Relaxed point defects in CdZn3O4 (Pmn21)

Each is one defect in a periodic cell, named by the atoms that it adds and removes. Nearby atoms may have rearranged, and its site needn't be the most stable one. Unless it was free, the lattice is the bulk crystal's, which may come from another functional.

One Zn vacancy (Cd8O32Zn23, charge -2), loosely relaxed in r2SCAN:
63
Lattice="6.6561 5.7578 -5.3384 6.6561 -5.7578 -5.3384 -6.6561 5.7578 -5.3384" pbc="T T T"
O 5.084 3.698 -14.099
O 8.197 3.721 -14.059
Zn 6.625 4.653 -13.346
O 1.778 1.988 -11.488
O 4.874 2.011 -11.405
O 8.453 1.982 -11.384
O 6.664 4.566 -11.367
O 1.772 7.732 -11.353
O 3.36 4.855 -11.192
Cd 6.639 0.964 -10.68
Zn 10.027 1.035 -10.69
Zn 3.302 1.054 -10.675
Zn 1.684 3.81 -10.748
Zn 4.975 3.826 -10.669
Zn 8.338 3.814 -10.671
Zn 1.66 9.583 -10.689
Cd 0.022 6.64 -10.614
Zn 3.329 6.751 -10.63
Cd 0.108 1.01 -10.491
O 1.508 3.973 -8.868
O 3.529 1.072 -8.794
O 5.058 -1.995 -8.688
O 8.202 -1.93 -8.696
O 9.922 1.182 -8.725
O -1.573 3.775 -8.728
O 5.136 3.791 -8.706
O 8.181 3.776 -8.706
O 3.349 6.84 -8.665
O 6.687 0.922 -8.465
O -0.281 0.749 -8.404
O -0.009 6.664 -8.399
Cd 10.026 -0.904 -8.075
Zn 6.614 -1.005 -8.037
Cd 3.252 -0.857 -8.001
Zn 5.012 1.944 -8.01
Zn -1.709 1.958 -8.003
Zn 8.285 1.951 -7.984
Zn 0.007 4.678 -7.976
Cd 3.273 4.684 -7.985
Zn 6.656 4.818 -8.019
Zn 1.678 7.646 -8.013
Zn -1.67 7.663 -8.016
O 4.943 -3.8 -6.05
O 6.63 -1.14 -6.078
O -1.839 2.022 -6.029
O 4.949 1.982 -6.037
O -0.03 4.631 -6
O 6.679 4.689 -6.041
O 1.832 2.025 -5.881
O 3.338 -0.93 -5.766
O -3.357 4.847 -5.808
O 3.353 4.86 -5.759
Cd 0.045 0.974 -5.608
Zn 4.994 -1.961 -5.363
Zn 3.351 1.035 -5.372
Zn 5.023 3.835 -5.379
Zn -1.713 3.84 -5.306
Zn 1.674 3.828 -5.346
O 3.338 1.111 -3.368
O -0.004 0.929 -3.264
Zn 1.632 1.942 -2.798
Cd 3.314 -0.941 -2.679
Zn -1.623 1.906 -2.689

One Zn vacancy (Cd8O32Zn23, charge -1, atomic moments summing to 0.9 μB), relaxed in r2SCAN:
63
Lattice="6.6561 5.7578 -5.3384 6.6561 -5.7578 -5.3384 -6.6561 5.7578 -5.3384" pbc="T T T"
O 5.088 3.696 -14.095
O 8.195 3.727 -14.058
Zn 6.624 4.653 -13.347
O 1.783 1.986 -11.478
O 4.871 2.005 -11.392
O 8.459 1.987 -11.385
O 6.663 4.567 -11.369
O 1.77 7.735 -11.358
O 3.357 4.854 -11.188
Cd 6.655 0.96 -10.695
Zn 10.025 1.035 -10.693
Zn 3.301 1.06 -10.676
Zn 1.681 3.817 -10.748
Zn 4.977 3.834 -10.67
Zn 8.339 3.819 -10.672
Zn 1.658 9.587 -10.69
Cd 0.019 6.651 -10.608
Zn 3.328 6.755 -10.636
Cd 0.093 1.009 -10.503
O 1.507 3.956 -8.865
O 3.526 1.085 -8.789
O 5.063 -1.989 -8.69
O 8.197 -1.94 -8.703
O 9.921 1.174 -8.723
O -1.568 3.77 -8.724
O 5.13 3.788 -8.704
O 8.182 3.774 -8.706
O 3.349 6.845 -8.672
O 6.672 0.924 -8.467
O -0.28 0.752 -8.407
O -0.007 6.657 -8.391
Cd 10.018 -0.918 -8.07
Zn 6.622 -1.009 -8.033
Cd 3.259 -0.877 -8.001
Zn 5.022 1.95 -8.003
Zn 8.284 1.949 -7.987
Zn -1.717 1.952 -8.007
Zn 0.01 4.672 -7.973
Cd 3.271 4.697 -7.99
Zn 6.655 4.814 -8.02
Zn 1.681 7.65 -8.014
Zn -1.668 7.66 -8.008
O 4.939 -3.794 -6.052
O 6.633 -1.136 -6.074
O -1.835 2.022 -6.035
O 4.936 1.986 -6.039
O -0.024 4.623 -6.003
O 6.674 4.688 -6.041
O 1.84 2.023 -5.91
O 3.34 -0.923 -5.768
O -3.352 4.857 -5.794
O 3.349 4.86 -5.761
Cd 0.048 0.972 -5.602
Zn 4.993 -1.956 -5.36
Zn 3.347 1.034 -5.365
Zn 1.679 3.822 -5.352
Zn 5.021 3.841 -5.377
Zn -1.708 3.837 -5.31
O 3.34 1.115 -3.367
O -0.004 0.928 -3.264
Zn 1.63 1.935 -2.789
Cd 3.315 -0.943 -2.673
Zn -1.624 1.907 -2.692

One interstitial O atom (Cd8O33Zn24, charge -1, atomic moments summing to 0.9 μB), loosely relaxed in r2SCAN:
65
Lattice="6.6561 5.7578 -5.3384 6.6561 -5.7578 -5.3384 -6.6561 5.7578 -5.3384" pbc="T T T"
O 5.114 3.763 -14.056
Zn 6.714 4.719 -13.395
Cd 3.341 4.819 -13.348
O 1.783 2.088 -11.529
O 4.788 1.964 -11.386
O 6.658 4.556 -11.397
O 1.79 7.848 -11.352
O 8.405 1.936 -11.32
O 3.326 4.885 -11.118
Cd 6.574 0.927 -10.673
Zn 9.981 0.998 -10.672
Zn 1.661 3.847 -10.73
Zn 4.971 3.808 -10.711
Zn 8.333 3.801 -10.7
Zn 3.209 1.05 -10.588
Cd 0.066 6.744 -10.612
Zn 3.289 6.813 -10.625
Zn 1.664 9.739 -10.608
O 1.657 0.257 -9.534
O 8.2 -1.931 -8.773
O 1.529 3.688 -8.764
O -1.59 3.783 -8.767
O 5.182 3.829 -8.755
O 5.09 -1.961 -8.684
O 9.947 1.136 -8.706
O 8.233 3.815 -8.73
O 3.328 6.81 -8.654
O 1.535 9.334 -8.654
O 3.625 1.268 -8.629
O 6.762 0.925 -8.455
O -0.035 6.601 -8.399
O -0.223 0.919 -8.199
Cd 3.256 -0.877 -8.095
Zn 1.68 1.802 -8.117
Zn 6.656 -0.998 -8.002
Zn -1.79 2.014 -7.965
Zn 5.221 2.041 -7.955
Zn 8.344 2.006 -7.976
Zn -0.006 4.653 -8.019
Cd 3.328 4.7 -8.034
Zn 6.698 4.834 -8.039
Zn -1.671 7.692 -8.013
Zn 1.652 7.57 -7.937
O 4.858 -3.76 -6.07
O 1.808 1.983 -6.13
O 6.62 4.659 -6.091
O 6.639 -1.08 -6.028
O -1.837 2.033 -5.996
O 4.947 2.007 -6.012
O 0.014 4.605 -6.05
O 3.304 -0.909 -5.846
O 3.338 4.836 -5.807
O -3.246 4.868 -5.834
Cd -0.015 0.923 -5.515
Zn 4.956 -1.903 -5.398
Zn 3.359 1.029 -5.424
Zn 1.686 3.8 -5.394
Cd 6.616 -4.736 -5.321
Zn 5.005 3.849 -5.343
Zn -1.654 3.85 -5.313
O 3.331 1.181 -3.453
O -0.005 0.971 -3.25
Zn 1.646 1.975 -2.781
Cd 3.333 -0.858 -2.68
Zn -1.664 1.933 -2.717

One interstitial Cd atom (Cd9O32Zn24, charge +2), loosely relaxed in r2SCAN:
65
Lattice="6.6561 5.7578 -5.3384 6.6561 -5.7578 -5.3384 -6.6561 5.7578 -5.3384" pbc="T T T"
O 5.162 3.752 -14.088
O 8.181 3.757 -14.093
Zn 6.669 4.768 -13.373
O 8.48 1.948 -11.404
O 1.669 2.013 -11.357
O 4.841 1.95 -11.397
O 6.668 4.583 -11.382
O 1.84 7.659 -11.399
O 3.449 4.905 -11.209
Zn 8.335 3.776 -10.752
Zn 1.854 3.996 -10.789
Zn 3.275 1.048 -10.679
Cd 6.661 1 -10.651
Zn 10.041 1.054 -10.675
Zn 5.001 3.778 -10.748
Cd 0.013 6.729 -10.685
Zn 1.729 9.477 -10.7
Zn 3.365 6.776 -10.602
Cd 0.02 2.441 -9.766
O 5.035 3.705 -8.787
O 8.311 3.703 -8.791
O 5.122 -1.926 -8.66
O 8.22 -1.939 -8.652
O 3.315 1.172 -8.717
O 10.025 1.17 -8.714
O -1.515 3.771 -8.734
O 1.556 3.773 -8.737
O 3.334 6.879 -8.647
O 0.006 6.692 -8.468
O 6.668 0.918 -8.431
Zn 6.674 4.521 -8.27
O 0.011 0.988 -8.151
Cd 3.276 -0.908 -8.098
Cd 10.064 -0.918 -8.103
Zn 5.006 1.898 -8.009
Zn 8.331 1.897 -8.012
Cd -3.323 4.808 -7.962
Cd 3.358 4.81 -7.956
Zn -1.637 7.701 -8.008
Zn 1.647 7.702 -8.016
Zn 6.674 -0.987 -7.949
Zn 0.023 4.824 -7.942
Zn -1.801 1.96 -7.787
Zn 1.831 1.956 -7.787
O 6.677 4.223 -6.234
O 4.84 1.893 -6.057
O 4.982 -3.729 -6.033
O 6.671 -1.176 -5.954
O 0.024 4.67 -6.004
O 3.234 -0.852 -5.862
O -1.774 2.071 -5.88
O 1.8 2.067 -5.88
O -3.349 4.862 -5.751
O 3.393 4.862 -5.742
Zn 4.835 -1.761 -5.454
Cd 0.012 0.911 -5.411
Zn 4.971 3.705 -5.354
Zn -1.643 3.927 -5.287
Zn 1.684 3.919 -5.276
Zn 3.315 1.019 -5.247
O 3.332 1.122 -3.296
O 0.004 0.852 -3.106
Zn -1.675 1.994 -2.762
Zn 1.677 1.981 -2.734
Cd -0.037 0.517 -0.818

One interstitial Zn atom (Cd8O32Zn25, charge +2), loosely relaxed in r2SCAN:
65
Lattice="6.6561 5.7578 -5.3384 6.6561 -5.7578 -5.3384 -6.6561 5.7578 -5.3384" pbc="T T T"
O 8.231 3.78 -14.107
O 5.122 3.751 -13.991
Zn 6.696 4.764 -13.427
O 8.442 1.981 -11.405
O 6.798 4.727 -11.449
O 1.757 7.642 -11.39
O 1.855 2.049 -11.288
O 4.802 2.026 -11.304
O 3.313 4.704 -11.081
Zn 3.334 0.75 -10.857
Zn 1.403 3.967 -10.881
Cd 6.655 0.918 -10.753
Zn 5.226 3.934 -10.844
Zn 8.362 3.798 -10.704
Zn 3.318 6.698 -10.685
Zn 1.639 9.484 -10.729
Zn 9.982 1.067 -10.618
Cd -0.056 6.75 -10.587
Zn 3.287 2.97 -9.743
O 5.053 -1.981 -8.78
O 3.315 1.21 -8.783
O 1.65 3.755 -8.788
O 4.966 3.755 -8.791
O 9.977 1.146 -8.665
O -1.489 3.734 -8.746
O 8.116 3.729 -8.75
O 3.319 6.907 -8.729
O 8.169 -2.006 -8.645
O -0.007 0.917 -8.53
O 6.642 0.922 -8.531
O -0.005 6.661 -8.373
Zn 6.584 -0.991 -8.107
Cd 3.315 -0.915 -8.002
Cd 9.981 -0.942 -8.034
Zn -1.645 1.91 -8.011
Zn 8.288 1.908 -8.012
Zn 0.03 4.709 -8.014
Zn 6.601 4.705 -8.013
Zn -1.674 7.681 -7.973
Zn 1.66 7.728 -8.028
Zn 1.55 1.9 -7.929
Zn 5.074 1.898 -7.943
Cd 3.309 4.981 -7.787
O 4.867 -3.781 -6.066
O 6.471 -1.023 -6.125
O -1.776 1.881 -6.052
O 0.001 4.572 -6.05
O 6.631 4.577 -6.052
O 1.791 2.011 -6.019
O 4.844 2.016 -6.03
O -3.347 4.679 -5.911
O 3.316 -0.886 -5.782
O 3.316 4.857 -5.635
Cd 6.658 -4.837 -5.412
Zn 4.922 -1.963 -5.362
Zn -1.673 3.727 -5.404
Zn 3.322 1.032 -5.295
Zn 1.653 3.821 -5.276
Zn 4.983 3.823 -5.277
Cd 0.033 0.985 -5.244
O 3.32 1.11 -3.311
O -0.007 0.904 -3.026
Cd 3.311 -1.036 -2.814
Zn -1.679 1.969 -2.691
Zn 1.663 1.922 -2.63

O in place of one Cd atom (Cd7O33Zn24, charge +2), loosely relaxed in r2SCAN:
64
Lattice="6.6561 5.7578 -5.3384 6.6561 -5.7578 -5.3384 -6.6561 5.7578 -5.3384" pbc="T T T"
O 5.069 3.764 -14.086
O 8.248 3.764 -14.088
Zn 6.659 4.536 -13.378
O 6.657 4.619 -11.452
O 4.842 1.99 -11.404
O 8.47 1.991 -11.406
O 1.803 7.761 -11.395
O 1.763 1.961 -11.321
O 3.31 4.834 -11.107
Cd 6.657 0.948 -10.717
Zn 3.312 0.982 -10.686
Zn 10.003 0.986 -10.684
Zn 1.63 3.811 -10.701
Zn 4.975 3.821 -10.69
Zn 8.339 3.821 -10.69
Zn 3.332 6.772 -10.679
Zn 1.666 9.623 -10.722
O 0.013 1.151 -10.262
O 0.008 1.008 -8.964
O 8.182 -2.051 -8.703
O 5.13 -2.048 -8.708
O 3.38 1.118 -8.719
O 9.94 1.121 -8.717
O -1.541 3.814 -8.735
O 1.547 3.818 -8.73
O 5.136 3.775 -8.735
O 8.177 3.774 -8.736
O 3.387 6.929 -8.706
O 6.66 0.904 -8.487
O 0.001 6.696 -8.445
Cd 3.371 -0.962 -7.988
Zn 6.656 -1.022 -8.028
Cd 9.943 -0.962 -7.992
Zn 5.045 1.949 -8.02
Zn 8.274 1.95 -8.018
Zn -1.847 2.064 -8.039
Zn 1.867 2.072 -8.033
Zn 0.001 4.763 -7.979
Cd 3.362 4.847 -8.023
Zn 6.656 4.77 -7.963
Zn -1.69 7.678 -8.035
Zn 1.692 7.677 -8.037
O 6.654 -1.113 -6.056
O -1.762 1.957 -6.12
O 1.771 1.962 -6.115
O 4.855 2.005 -6.055
O 6.655 4.546 -6.059
O 4.881 -3.792 -6.002
O 0 4.597 -6.02
O 3.345 -0.915 -5.766
O -3.296 4.82 -5.796
O 3.297 4.824 -5.794
Zn 5.021 -1.953 -5.368
Cd 0.005 0.926 -5.361
Zn 4.99 3.867 -5.381
Zn 3.328 1.021 -5.322
Cd 6.656 0.967 -5.347
Zn -1.665 3.786 -5.331
Zn 1.666 3.79 -5.327
O 3.268 1.171 -3.352
O -0.001 0.89 -3.179
Cd 3.299 -0.919 -2.688
Zn -1.585 1.893 -2.598
Zn 1.58 1.892 -2.59

O in place of one Cd atom (Cd7O33Zn24, charge -2), loosely relaxed in r2SCAN:
64
Lattice="6.6561 5.7578 -5.3384 6.6561 -5.7578 -5.3384 -6.6561 5.7578 -5.3384" pbc="T T T"
O 8.231 3.743 -14.074
O 4.986 3.713 -13.948
Zn 6.61 4.794 -13.636
Cd 3.255 4.83 -13.27
O 1.82 2.051 -11.453
O 6.663 4.503 -11.485
O 8.445 1.949 -11.364
O 1.818 7.714 -11.404
O 4.867 1.928 -11.312
O 3.329 4.833 -11.061
Zn 8.345 3.815 -10.759
Zn 3.209 1.025 -10.68
Zn 10.106 1.03 -10.706
Zn 1.618 3.767 -10.689
Zn 5.002 3.798 -10.733
Cd -0.001 6.791 -10.651
Zn 3.367 6.759 -10.663
Zn 1.881 9.529 -10.656
Cd 6.672 0.937 -10.645
O 8.214 3.759 -8.788
O 5.12 -1.955 -8.717
O 8.161 -1.974 -8.703
O 3.342 1.141 -8.69
O 9.985 1.122 -8.717
O -1.568 3.804 -8.723
O 1.544 3.796 -8.721
O 5.116 3.793 -8.736
O 3.331 6.91 -8.706
O 6.652 0.943 -8.413
O -0.016 6.694 -8.434
Zn 6.669 4.837 -8.181
O 0.002 0.951 -8.064
Zn -1.647 1.945 -8.082
Zn 1.649 1.945 -8.07
Zn 6.641 -0.996 -7.964
Cd 3.335 -0.94 -7.983
Zn 4.995 1.975 -8.008
Zn 8.331 1.957 -8.032
Zn -0.009 4.749 -8.021
Cd 3.33 4.831 -8.018
Zn 1.669 7.69 -7.975
Zn -1.707 7.656 -7.929
O 7.155 4.664 -6.316
O 4.777 -3.636 -6.148
O -1.838 2.038 -6.076
O 1.849 2.043 -6.068
O 0.01 4.64 -6.056
O 6.658 -1.039 -5.999
O 4.879 2.075 -6.032
O 3.333 -0.862 -5.772
O -3.21 4.868 -5.781
O 3.216 4.875 -5.805
Cd 0.009 0.89 -5.642
Zn 5.017 -1.947 -5.355
Zn 3.33 1.055 -5.313
Zn -1.609 3.813 -5.333
Zn 1.632 3.815 -5.319
O 6.203 5.192 -5.282
Zn 4.816 3.859 -5.247
O -0.022 0.955 -3.383
O 3.293 1.133 -3.352
Cd 3.292 -0.936 -2.656
Zn -1.59 1.929 -2.672
Zn 1.558 1.908 -2.654

O in place of one Cd atom (Cd7O33Zn24, charge -4), loosely relaxed in r2SCAN:
64
Lattice="6.6561 5.7578 -5.3384 6.6561 -5.7578 -5.3384 -6.6561 5.7578 -5.3384" pbc="T T T"
O 5.068 3.667 -14.059
O 8.239 3.671 -14.056
Zn 6.651 4.483 -13.258
Cd 3.306 4.755 -13.297
O 2.122 2.206 -11.694
O 4.885 1.864 -11.378
O 8.446 1.865 -11.375
O 1.796 7.743 -11.399
O 6.667 4.308 -11.263
O 3.375 4.859 -11.119
Zn 3.398 6.777 -10.789
Zn 3.2 1.029 -10.688
Zn 10.121 1.006 -10.681
Zn 4.899 3.721 -10.69
Zn 8.431 3.722 -10.689
Zn 1.609 9.599 -10.683
Cd 6.666 0.929 -10.634
Zn 1.382 3.523 -10.539
O -0.009 2.306 -9.688
O 5.13 -1.926 -8.828
O 8.177 -1.929 -8.836
O 3.372 6.934 -8.825
O 3.256 1.122 -8.719
O 10.054 1.106 -8.712
O 5.121 3.723 -8.722
O 8.199 3.724 -8.724
O -1.7 3.981 -8.602
O 1.694 3.971 -8.601
O 0.003 6.698 -8.47
O 6.658 0.945 -8.421
Zn -1.415 1.924 -8.251
Zn 1.41 1.924 -8.238
Zn -0.002 4.727 -8.05
Cd 3.339 -0.982 -7.982
Zn 6.657 -1.012 -8.022
Zn 4.931 1.913 -8.015
Zn 8.386 1.912 -8.017
Zn 6.658 4.746 -8.01
Cd 3.467 4.925 -7.998
Zn -1.724 7.6 -8.004
Zn 1.724 7.605 -8
O 0 0.59 -7.773
O 4.568 -3.594 -6.338
O 1.797 2.033 -6.156
O -1.787 2.056 -6.165
O 6.65 -1.074 -6.084
O 4.868 1.977 -6.059
O 6.656 4.537 -6.105
O 0.003 4.651 -6.065
O 3.327 -0.927 -5.79
O 3.381 4.837 -5.77
O -3.385 4.852 -5.747
Cd -0.004 0.813 -5.569
Zn -1.689 3.836 -5.456
Zn 1.694 3.822 -5.464
Zn 3.274 0.999 -5.448
Cd 6.664 0.955 -5.353
Zn 5.043 3.839 -5.349
Zn 5.219 -2.203 -5.211
O 3.282 1.164 -3.485
O 0 0.881 -3.331
Zn -1.581 1.964 -2.797
Zn 1.577 1.96 -2.803
Cd 3.184 -0.834 -2.632

O in place of one Cd atom (Cd7O33Zn24, charge -1, atomic moments summing to 0.9 μB), loosely relaxed in r2SCAN:
64
Lattice="6.6561 5.7578 -5.3384 6.6561 -5.7578 -5.3384 -6.6561 5.7578 -5.3384" pbc="T T T"
O 8.21 3.769 -14.068
O 5.038 3.751 -14.007
Zn 6.631 4.766 -13.445
Cd 3.263 4.831 -13.258
O 1.797 2.014 -11.446
O 8.455 1.969 -11.369
O 6.651 4.525 -11.394
O 1.785 7.772 -11.396
O 4.873 1.965 -11.346
O 3.307 4.85 -11.053
Cd 6.67 0.949 -10.658
Zn 10.084 1.037 -10.705
Zn 3.238 1.052 -10.682
Zn 1.6 3.737 -10.691
Zn 4.965 3.806 -10.699
Zn 8.356 3.814 -10.731
Zn 3.342 6.784 -10.655
Cd 0.007 6.747 -10.647
Zn 1.932 9.543 -10.627
O 5.123 -1.968 -8.713
O 8.18 -1.972 -8.719
O 3.349 1.145 -8.697
O 9.982 1.12 -8.717
O -1.549 3.784 -8.735
O 1.532 3.781 -8.726
O 5.098 3.789 -8.704
O 8.227 3.774 -8.746
O 3.339 6.94 -8.701
O 6.662 0.942 -8.428
O -0.003 6.698 -8.431
Zn 6.662 4.834 -8.286
O 0.003 0.928 -8.085
Zn -1.644 1.935 -8.085
Zn 1.648 1.934 -8.075
Zn 6.653 -0.997 -7.98
Cd 3.347 -0.935 -7.982
Zn 8.335 1.949 -8.033
Zn 5.005 1.957 -8.011
Zn -0.009 4.749 -8.027
Cd 3.3 4.853 -8.046
Zn -1.687 7.673 -7.962
Zn 1.672 7.698 -7.981
O 7.077 4.739 -6.273
O 4.878 -3.747 -6.098
O -1.855 2.043 -6.081
O 1.863 2.04 -6.073
O -0.007 4.645 -6.061
O 6.653 -1.071 -6.018
O 4.895 2.059 -6.035
O 3.353 -0.903 -5.772
O -3.224 4.887 -5.801
O 3.205 4.88 -5.826
Cd 0.002 0.942 -5.623
Zn 5.034 -2.008 -5.365
O 6.172 5.185 -5.377
Zn 3.332 1.017 -5.338
Zn -1.621 3.818 -5.332
Zn 1.605 3.817 -5.338
Zn 4.669 3.787 -5.234
O -0.002 0.953 -3.359
O 3.316 1.158 -3.377
Cd 3.339 -0.915 -2.686
Zn -1.58 1.93 -2.652
Zn 1.587 1.923 -2.659

O in place of one Cd atom (Cd7O33Zn24, charge -3, atomic moments summing to 0.9 μB), loosely relaxed in r2SCAN:
64
Lattice="6.6561 5.7578 -5.3384 6.6561 -5.7578 -5.3384 -6.6561 5.7578 -5.3384" pbc="T T T"
O 5.068 3.712 -14.071
O 8.243 3.711 -14.069
Zn 6.655 4.551 -13.324
Cd 3.3 4.772 -13.294
O 2.06 2.143 -11.644
O 4.898 1.892 -11.388
O 8.426 1.892 -11.384
O 1.796 7.739 -11.406
O 6.661 4.406 -11.332
O 3.335 4.834 -11.101
Zn 3.371 6.763 -10.756
Zn 3.238 1.01 -10.699
Zn 10.083 1 -10.696
Zn 4.922 3.745 -10.705
Zn 8.395 3.745 -10.702
Zn 1.625 9.608 -10.704
Cd 6.661 0.919 -10.63
Zn 1.453 3.554 -10.556
O -0.011 2.108 -9.701
O 5.134 -1.949 -8.801
O 8.182 -1.947 -8.805
O 3.357 6.922 -8.793
O 3.286 1.119 -8.725
O 10.033 1.11 -8.723
O 5.128 3.735 -8.742
O 8.191 3.735 -8.74
O -1.656 3.929 -8.628
O 1.643 3.914 -8.621
O 0.004 6.706 -8.486
O 6.66 0.916 -8.411
Zn -1.5 1.94 -8.21
Zn 1.508 1.935 -8.192
Cd 3.354 -0.978 -7.978
Zn 6.659 -1.036 -7.992
Zn 4.958 1.926 -8.026
Zn 8.365 1.924 -8.025
Zn -0.005 4.766 -8.032
Zn 6.658 4.763 -8.001
Cd 3.44 4.893 -8.019
Zn -1.703 7.643 -8.015
Zn 1.708 7.644 -8.01
O 0.01 0.692 -7.848
O 4.615 -3.626 -6.292
O -1.805 2.033 -6.15
O 1.812 2.026 -6.137
O 4.869 1.977 -6.067
O 6.657 4.527 -6.104
O 0.002 4.636 -6.06
O 6.648 -1.127 -6.033
O 3.337 -0.934 -5.776
O -3.353 4.838 -5.773
O 3.357 4.836 -5.795
Cd -0.001 0.858 -5.562
Zn 3.298 0.999 -5.419
Cd 6.664 0.951 -5.373
Zn -1.681 3.817 -5.424
Zn 1.69 3.818 -5.428
Zn 5.029 3.851 -5.369
Zn 5.136 -2.157 -5.233
O 3.305 1.158 -3.458
O 0.001 0.887 -3.327
Zn -1.587 1.941 -2.773
Zn 1.59 1.94 -2.782
Cd 3.208 -0.86 -2.653

O in place of one Zn atom (Cd8O33Zn23, charge -2), loosely relaxed in r2SCAN:
64
Lattice="6.6561 5.7578 -5.3384 6.6561 -5.7578 -5.3384 -6.6561 5.7578 -5.3384" pbc="T T T"
O 8.191 3.678 -14.082
Zn 6.621 4.585 -13.343
O 1.751 1.968 -11.469
O 4.785 2.03 -11.402
O 8.489 1.983 -11.404
O 6.67 4.513 -11.36
O 3.388 4.845 -11.305
O 1.759 7.682 -11.346
Zn 1.685 3.818 -10.871
Cd 6.612 1.046 -10.77
Zn 3.281 1.014 -10.653
Zn 10.057 1.049 -10.711
Zn 4.945 3.83 -10.66
Zn 8.35 3.789 -10.651
Zn 1.637 9.537 -10.715
Zn 3.312 6.69 -10.61
Cd 0.111 6.5 -10.472
Cd 0.1 0.959 -10.445
O 1.461 4.594 -9.165
O 8.18 -1.977 -8.768
O 3.562 1.008 -8.779
O -1.585 9.447 -8.782
O 5.033 -2.037 -8.71
O 9.92 1.208 -8.746
O -1.53 3.748 -8.744
O 5.119 3.76 -8.7
O 8.185 3.765 -8.693
O 6.713 0.912 -8.557
O 3.381 6.797 -8.65
O -0.275 0.707 -8.347
O -0.079 6.717 -8.274
Cd 10.006 -0.896 -8.175
Zn 6.584 -1.001 -8.133
Cd 3.235 -0.919 -7.998
Zn -1.717 1.935 -8.005
Zn 5.057 1.893 -8.017
Zn 8.276 1.93 -7.97
Cd 3.219 4.569 -7.958
Zn 6.645 4.799 -8.033
Zn 1.694 7.591 -8.037
Zn -1.747 7.682 -8.006
Zn 0.03 4.645 -7.932
O 1.777 2.854 -7.086
O 6.601 -1.161 -6.198
O 4.992 -3.823 -6.059
O 6.677 4.682 -6.058
O 5.049 1.926 -6.033
O -1.863 2.004 -6.033
O -0.128 4.682 -5.975
O 1.874 1.907 -5.886
O 3.353 -0.964 -5.757
O -3.402 4.831 -5.842
O 3.401 4.871 -5.703
Cd -0.032 0.912 -5.629
Zn 5.032 -1.985 -5.386
Zn 3.504 0.969 -5.379
Zn 5.047 3.791 -5.399
Zn 1.632 3.978 -5.378
Zn -1.773 3.824 -5.314
O 3.287 1.101 -3.416
O 0.007 0.904 -3.322
Zn 1.604 1.926 -2.779
Cd 3.342 -0.964 -2.708
Zn -1.611 1.873 -2.699

O in place of one Zn atom (Cd8O33Zn23, charge -4), loosely relaxed in r2SCAN:
64
Lattice="6.6561 5.7578 -5.3384 6.6561 -5.7578 -5.3384 -6.6561 5.7578 -5.3384" pbc="T T T"
O 8.207 3.675 -14.036
Zn 6.634 4.609 -13.332
O 1.778 2.01 -11.559
O 3.509 4.824 -11.469
O 8.498 1.998 -11.375
O 6.695 4.534 -11.357
O 4.845 2.01 -11.309
O 1.713 7.691 -11.349
Zn 1.688 3.882 -11.058
Cd 6.668 0.934 -10.792
Zn 3.268 1.036 -10.684
Zn 10.041 1.011 -10.705
Zn 4.975 3.832 -10.669
Zn 1.623 9.51 -10.666
Zn 8.344 3.796 -10.615
Zn 3.175 6.566 -10.58
Cd 0.148 0.976 -10.531
Cd 0.027 6.49 -10.478
O 1.56 5.086 -9.603
O 8.187 -1.894 -8.771
O 3.486 1.034 -8.788
O -1.417 3.737 -8.751
O -1.513 9.391 -8.784
O 4.983 -2.027 -8.699
O 9.935 1.27 -8.739
O 5.111 3.776 -8.7
O 8.204 3.781 -8.656
O 3.421 6.852 -8.622
O 6.669 0.967 -8.55
O -0.271 0.693 -8.441
Cd 10.048 -0.892 -8.33
Zn 6.572 -0.982 -8.225
O -0.022 6.675 -8.175
Cd 3.235 -0.889 -7.963
Zn -1.666 1.928 -7.991
Zn 4.991 1.907 -8.026
Zn 8.267 1.921 -7.965
Zn 0.256 4.577 -8.016
Cd -3.222 4.685 -7.98
Cd 3.182 4.651 -8.044
Zn 6.642 4.775 -7.986
Zn 1.711 7.578 -8.018
Zn -1.658 7.673 -7.913
O 1.628 3.35 -7.448
O 6.509 -1.178 -6.297
O 4.972 -3.835 -6.007
O -1.957 1.949 -6.029
O 4.965 1.879 -6.03
O 6.667 4.641 -6.016
O -0.211 4.627 -5.906
O -3.449 4.829 -5.79
O 3.349 -0.991 -5.736
Cd -0.106 0.929 -5.551
O 3.414 4.844 -5.635
Zn 1.614 3.689 -5.534
Zn 5.031 -1.993 -5.375
Zn 5.021 3.751 -5.408
Zn 3.438 0.934 -5.261
Zn -1.819 3.775 -5.307
O 1.755 1.757 -5.132
O -0.054 0.873 -3.17
O 3.461 0.984 -3.238
Zn 1.667 1.905 -3.017
Zn -1.601 1.917 -2.638
